Relaxed structures from a DFT study of C2H5 adsorbed on Al-terminated Al3Ta(110)

They can include metastable forms and reference structures, such as a clean host or a free molecule. Learned potentials proposed many of the starting structures, and made any amorphous part.

A slab (Al66C2H5Ta18), relaxed in rev-vdW-DF2 with the first 48 atoms held:
91
Lattice="10.8783 0 0 -2.7196 12.8247 0 0 0 25" pbc="T T F"
Al 1.36 2.138 6
Al 4.079 2.138 6
Al 6.799 2.138 6
Al 9.518 2.138 6
Al -1.36 6.412 6
Al 1.36 6.412 6
Al 4.079 6.412 6
Al 6.799 6.412 6
Al -1.36 10.687 6
Al 1.36 10.687 6
Al 4.079 10.687 6
Al 6.799 10.687 6
Al 0 0 7.36
Ta 2.72 0 7.36
Al 5.439 0 7.36
Ta 8.159 0 7.36
Ta 0 4.275 7.36
Al 2.72 4.275 7.36
Ta 5.439 4.275 7.36
Al 8.159 4.275 7.36
Al 0 8.55 7.36
Ta 2.72 8.55 7.36
Al 5.439 8.55 7.36
Ta 8.159 8.55 7.36
Al 1.36 2.138 8.72
Al 4.079 2.138 8.72
Al 6.799 2.138 8.72
Al 9.518 2.138 8.72
Al -1.36 6.412 8.72
Al 1.36 6.412 8.72
Al 4.079 6.412 8.72
Al 6.799 6.412 8.72
Al -1.36 10.687 8.72
Al 1.36 10.687 8.72
Al 4.079 10.687 8.72
Al 6.799 10.687 8.72
Ta 0 0 10.079
Al 2.72 0 10.079
Ta 5.439 0 10.079
Al 8.159 0 10.079
Al 0 4.275 10.079
Ta 2.72 4.275 10.079
Al 5.439 4.275 10.079
Ta 8.159 4.275 10.079
Ta 0 8.55 10.079
Al 2.72 8.55 10.079
Ta 5.439 8.55 10.079
Al 8.159 8.55 10.079
Al 1.357 2.139 11.413
Al 4.079 2.131 11.414
Al 6.795 2.135 11.413
Al 9.517 2.142 11.412
Al -1.356 6.415 11.413
Al 1.36 6.419 11.414
Al 4.082 6.411 11.413
Al 6.801 6.408 11.412
Al -1.358 10.692 11.393
Al 4.077 10.682 11.392
Al 6.799 10.687 11.407
Al 1.36 10.687 11.489
Ta -0.002 4.283 12.793
Ta 5.441 4.266 12.793
Ta 2.741 8.553 12.771
Ta 8.165 8.552 12.786
Ta -0.023 12.822 12.773
Ta 5.433 12.822 12.786
Al 10.865 0.013 12.986
Al 2.72 4.275 13.009
Al 8.159 4.275 13
Al 5.452 8.536 12.988
Al 0.024 8.602 13.018
Al 2.695 12.771 13.023
Al 6.79 2.129 14.048
Al -1.351 6.421 14.048
Al -1.377 10.719 14.013
Al 4.099 10.655 14.011
Al 6.799 10.687 14.044
Al 1.362 2.127 14.05
Al 4.067 2.119 14.052
Al 9.516 2.139 14.052
Al 1.372 6.431 14.052
Al 4.077 6.423 14.051
Al 6.801 6.41 14.052
Al 1.361 10.683 14.359
C 1.356 10.7 16.378
H 0.486 10.101 16.707
H 1.135 11.741 16.676
H 2.859 9.157 16.776
H 3.507 10.809 16.791
C 2.627 10.195 17.064
H 2.556 10.226 18.165

A slab (Al66C2H5Ta18), relaxed in rev-vdW-DF2 with the first 48 atoms held:
91
Lattice="10.8783 0 0 -2.7196 12.8247 0 0 0 25" pbc="T T F"
Al 1.36 2.138 6
Al 4.079 2.138 6
Al 6.799 2.138 6
Al 9.518 2.138 6
Al -1.36 6.412 6
Al 1.36 6.412 6
Al 4.079 6.412 6
Al 6.799 6.412 6
Al -1.36 10.687 6
Al 1.36 10.687 6
Al 4.079 10.687 6
Al 6.799 10.687 6
Al 0 0 7.36
Ta 2.72 0 7.36
Al 5.439 0 7.36
Ta 8.159 0 7.36
Ta 0 4.275 7.36
Al 2.72 4.275 7.36
Ta 5.439 4.275 7.36
Al 8.159 4.275 7.36
Al 0 8.55 7.36
Ta 2.72 8.55 7.36
Al 5.439 8.55 7.36
Ta 8.159 8.55 7.36
Al 1.36 2.138 8.72
Al 4.079 2.138 8.72
Al 6.799 2.138 8.72
Al 9.518 2.138 8.72
Al -1.36 6.412 8.72
Al 1.36 6.412 8.72
Al 4.079 6.412 8.72
Al 6.799 6.412 8.72
Al -1.36 10.687 8.72
Al 1.36 10.687 8.72
Al 4.079 10.687 8.72
Al 6.799 10.687 8.72
Ta 0 0 10.079
Al 2.72 0 10.079
Ta 5.439 0 10.079
Al 8.159 0 10.079
Al 0 4.275 10.079
Ta 2.72 4.275 10.079
Al 5.439 4.275 10.079
Ta 8.159 4.275 10.079
Ta 0 8.55 10.079
Al 2.72 8.55 10.079
Ta 5.439 8.55 10.079
Al 8.159 8.55 10.079
Al 1.357 2.139 11.413
Al 4.079 2.131 11.413
Al 6.795 2.135 11.413
Al 9.517 2.142 11.412
Al -1.356 6.415 11.413
Al 1.36 6.419 11.414
Al 4.082 6.41 11.413
Al 6.801 6.408 11.412
Al -1.358 10.692 11.393
Al 4.078 10.682 11.392
Al 6.799 10.687 11.407
Al 1.359 10.688 11.489
Ta -0.002 4.283 12.793
Ta 5.441 4.266 12.793
Ta 2.742 8.551 12.771
Ta 8.166 8.553 12.786
Ta -0.023 12.823 12.771
Ta 5.433 12.823 12.787
Al 10.865 0.014 12.986
Al 2.719 4.275 13.009
Al 8.159 4.275 13
Al 5.452 8.536 12.987
Al 0.024 8.601 13.018
Al 2.694 12.77 13.024
Al 1.362 2.127 14.05
Al 6.789 2.13 14.047
Al -1.351 6.42 14.048
Al -1.374 10.72 14.012
Al 4.098 10.656 14.011
Al 6.8 10.687 14.045
Al 4.066 2.117 14.05
Al 9.517 2.14 14.052
Al 1.372 6.431 14.052
Al 4.077 6.422 14.05
Al 6.801 6.41 14.052
Al 1.362 10.676 14.361
C 1.353 10.699 16.382
H 2.212 10.098 16.729
H 0.451 10.155 16.723
H 2.306 12.645 16.706
H 0.538 12.713 16.659
C 1.391 12.101 16.997
H 1.363 12.078 18.099

A slab (Al66C2H5Ta18), relaxed in rev-vdW-DF2 with the first 48 atoms held:
91
Lattice="10.8783 0 0 -2.7196 12.8247 0 0 0 25" pbc="T T F"
Al 1.36 2.138 6
Al 4.079 2.138 6
Al 6.799 2.138 6
Al 9.518 2.138 6
Al -1.36 6.412 6
Al 1.36 6.412 6
Al 4.079 6.412 6
Al 6.799 6.412 6
Al -1.36 10.687 6
Al 1.36 10.687 6
Al 4.079 10.687 6
Al 6.799 10.687 6
Al 0 0 7.36
Ta 2.72 0 7.36
Al 5.439 0 7.36
Ta 8.159 0 7.36
Ta 0 4.275 7.36
Al 2.72 4.275 7.36
Ta 5.439 4.275 7.36
Al 8.159 4.275 7.36
Al 0 8.55 7.36
Ta 2.72 8.55 7.36
Al 5.439 8.55 7.36
Ta 8.159 8.55 7.36
Al 1.36 2.138 8.72
Al 4.079 2.138 8.72
Al 6.799 2.138 8.72
Al 9.518 2.138 8.72
Al -1.36 6.412 8.72
Al 1.36 6.412 8.72
Al 4.079 6.412 8.72
Al 6.799 6.412 8.72
Al -1.36 10.687 8.72
Al 1.36 10.687 8.72
Al 4.079 10.687 8.72
Al 6.799 10.687 8.72
Ta 0 0 10.079
Al 2.72 0 10.079
Ta 5.439 0 10.079
Al 8.159 0 10.079
Al 0 4.275 10.079
Ta 2.72 4.275 10.079
Al 5.439 4.275 10.079
Ta 8.159 4.275 10.079
Ta 0 8.55 10.079
Al 2.72 8.55 10.079
Ta 5.439 8.55 10.079
Al 8.159 8.55 10.079
Al 1.36 2.143 11.413
Al 4.075 2.139 11.413
Al 6.796 2.133 11.41
Al 9.516 2.136 11.414
Al -1.358 6.407 11.391
Al 4.077 6.417 11.391
Al 6.798 6.412 11.409
Al -1.356 10.685 11.413
Al 1.36 10.681 11.412
Al 4.082 10.688 11.414
Al 6.801 10.692 11.41
Al 1.36 6.413 11.491
Ta 2.719 -0.001 12.797
Ta 8.159 0 12.788
Ta -0.021 4.277 12.771
Ta 5.43 4.277 12.787
Ta 2.741 8.547 12.771
Ta 8.167 8.549 12.787
Al 0 0.003 13.003
Al 2.696 4.324 13.019
Al 8.145 4.263 12.986
Al 0.024 8.497 13.023
Al 5.453 8.562 12.986
Al 2.719 12.821 13.004
Al 4.072 2.144 14.048
Al 9.518 2.149 14.049
Al 4.094 6.445 14.011
Al 6.798 6.412 14.046
Al 9.5 6.382 14.011
Al -1.352 10.681 14.046
Al 1.371 10.669 14.05
Al 4.079 10.675 14.049
Al 6.795 2.137 14.051
Al 1.348 2.153 14.051
Al 6.802 10.687 14.052
Al 1.358 6.402 14.359
C 1.358 6.43 16.38
H 1.93 8.527 16.647
H 0.572 5.734 16.723
H 2.315 6 16.732
H 0.18 8.253 16.682
C 1.15 7.822 16.983
H 1.173 7.81 18.086

A slab (Al66C2H5Ta18), relaxed in rev-vdW-DF2 with the first 48 atoms held:
91
Lattice="10.8783 0 0 -2.7196 12.8247 0 0 0 25" pbc="T T F"
Al 1.36 2.138 6
Al 4.079 2.138 6
Al 6.799 2.138 6
Al 9.518 2.138 6
Al -1.36 6.412 6
Al 1.36 6.412 6
Al 4.079 6.412 6
Al 6.799 6.412 6
Al -1.36 10.687 6
Al 1.36 10.687 6
Al 4.079 10.687 6
Al 6.799 10.687 6
Al 0 0 7.36
Ta 2.72 0 7.36
Al 5.439 0 7.36
Ta 8.159 0 7.36
Ta 0 4.275 7.36
Al 2.72 4.275 7.36
Ta 5.439 4.275 7.36
Al 8.159 4.275 7.36
Al 0 8.55 7.36
Ta 2.72 8.55 7.36
Al 5.439 8.55 7.36
Ta 8.159 8.55 7.36
Al 1.36 2.138 8.72
Al 4.079 2.138 8.72
Al 6.799 2.138 8.72
Al 9.518 2.138 8.72
Al -1.36 6.412 8.72
Al 1.36 6.412 8.72
Al 4.079 6.412 8.72
Al 6.799 6.412 8.72
Al -1.36 10.687 8.72
Al 1.36 10.687 8.72
Al 4.079 10.687 8.72
Al 6.799 10.687 8.72
Ta 0 0 10.079
Al 2.72 0 10.079
Ta 5.439 0 10.079
Al 8.159 0 10.079
Al 0 4.275 10.079
Ta 2.72 4.275 10.079
Al 5.439 4.275 10.079
Ta 8.159 4.275 10.079
Ta 0 8.55 10.079
Al 2.72 8.55 10.079
Ta 5.439 8.55 10.079
Al 8.159 8.55 10.079
Al 1.362 2.142 11.41
Al 4.084 2.136 11.413
Al 6.799 2.132 11.412
Al 9.521 2.138 11.414
Al 1.357 6.411 11.414
Al 4.079 6.418 11.413
Al 6.795 6.414 11.413
Al 9.516 6.408 11.41
Al -1.36 10.687 11.409
Al 1.362 10.682 11.392
Al 6.797 10.692 11.391
Al 4.08 10.688 11.491
Ta 2.728 -0.001 12.787
Ta 0 4.275 12.788
Ta 5.439 4.275 12.797
Ta 2.699 8.552 12.772
Ta 8.149 8.552 12.787
Ta 5.461 12.822 12.771
Al 0.014 0.012 12.986
Al 2.72 4.278 13.003
Al 8.159 4.271 13.004
Al -0.014 8.538 12.986
Al 5.415 8.599 13.018
Al 2.745 12.772 13.024
Al 4.087 2.131 14.046
Al 6.811 2.12 14.05
Al 9.518 2.126 14.049
Al 1.359 6.424 14.049
Al 6.792 6.419 14.048
Al -1.361 10.687 14.046
Al 1.341 10.656 14.011
Al 6.814 10.72 14.011
Al 1.363 2.138 14.052
Al 4.068 6.428 14.052
Al 9.515 6.412 14.051
Al 4.077 10.677 14.359
C 4.088 10.702 16.381
H 4.816 12.75 16.65
H 3.255 10.066 16.729
H 5.013 10.199 16.723
H 3.052 12.606 16.699
C 3.99 12.103 16.991
H 4.021 12.085 18.093

A slab (Al66C2H5Ta18), relaxed in rev-vdW-DF2 with the first 48 atoms held:
91
Lattice="10.8783 0 0 -2.7196 12.8247 0 0 0 25" pbc="T T F"
Al 1.36 2.138 6
Al 4.079 2.138 6
Al 6.799 2.138 6
Al 9.518 2.138 6
Al -1.36 6.412 6
Al 1.36 6.412 6
Al 4.079 6.412 6
Al 6.799 6.412 6
Al -1.36 10.687 6
Al 1.36 10.687 6
Al 4.079 10.687 6
Al 6.799 10.687 6
Al 0 0 7.36
Ta 2.72 0 7.36
Al 5.439 0 7.36
Ta 8.159 0 7.36
Ta 0 4.275 7.36
Al 2.72 4.275 7.36
Ta 5.439 4.275 7.36
Al 8.159 4.275 7.36
Al 0 8.55 7.36
Ta 2.72 8.55 7.36
Al 5.439 8.55 7.36
Ta 8.159 8.55 7.36
Al 1.36 2.138 8.72
Al 4.079 2.138 8.72
Al 6.799 2.138 8.72
Al 9.518 2.138 8.72
Al -1.36 6.412 8.72
Al 1.36 6.412 8.72
Al 4.079 6.412 8.72
Al 6.799 6.412 8.72
Al -1.36 10.687 8.72
Al 1.36 10.687 8.72
Al 4.079 10.687 8.72
Al 6.799 10.687 8.72
Ta 0 0 10.079
Al 2.72 0 10.079
Ta 5.439 0 10.079
Al 8.159 0 10.079
Al 0 4.275 10.079
Ta 2.72 4.275 10.079
Al 5.439 4.275 10.079
Ta 8.159 4.275 10.079
Ta 0 8.55 10.079
Al 2.72 8.55 10.079
Ta 5.439 8.55 10.079
Al 8.159 8.55 10.079
Al 1.36 2.143 11.413
Al 4.075 2.139 11.413
Al 6.796 2.133 11.41
Al 9.516 2.136 11.414
Al -1.358 6.407 11.391
Al 4.077 6.418 11.392
Al 6.799 6.412 11.408
Al -1.355 10.685 11.413
Al 1.36 10.681 11.412
Al 4.082 10.688 11.414
Al 6.801 10.692 11.41
Al 1.36 6.412 11.491
Ta 2.72 0 12.797
Ta 8.158 0 12.788
Ta -0.021 4.278 12.771
Ta 5.43 4.277 12.787
Ta 2.741 8.546 12.771
Ta 8.167 8.549 12.788
Al 0 0.003 13.003
Al 2.695 4.324 13.018
Al 8.144 4.262 12.986
Al 0.025 8.497 13.024
Al 5.453 8.562 12.986
Al 2.719 12.821 13.004
Al 4.072 2.144 14.048
Al 9.518 2.149 14.049
Al 4.093 6.445 14.012
Al 6.797 6.412 14.046
Al 9.499 6.381 14.01
Al -1.352 10.681 14.047
Al 1.371 10.67 14.05
Al 4.079 10.675 14.049
Al 6.795 2.137 14.051
Al 1.348 2.153 14.052
Al 6.802 10.687 14.052
Al 1.356 6.401 14.359
C 1.36 6.417 16.38
H 0.478 5.848 16.723
H 2.239 5.835 16.717
H 0.486 8.398 16.715
H 2.255 8.395 16.667
C 1.379 7.816 17.003
H 1.407 7.785 18.105
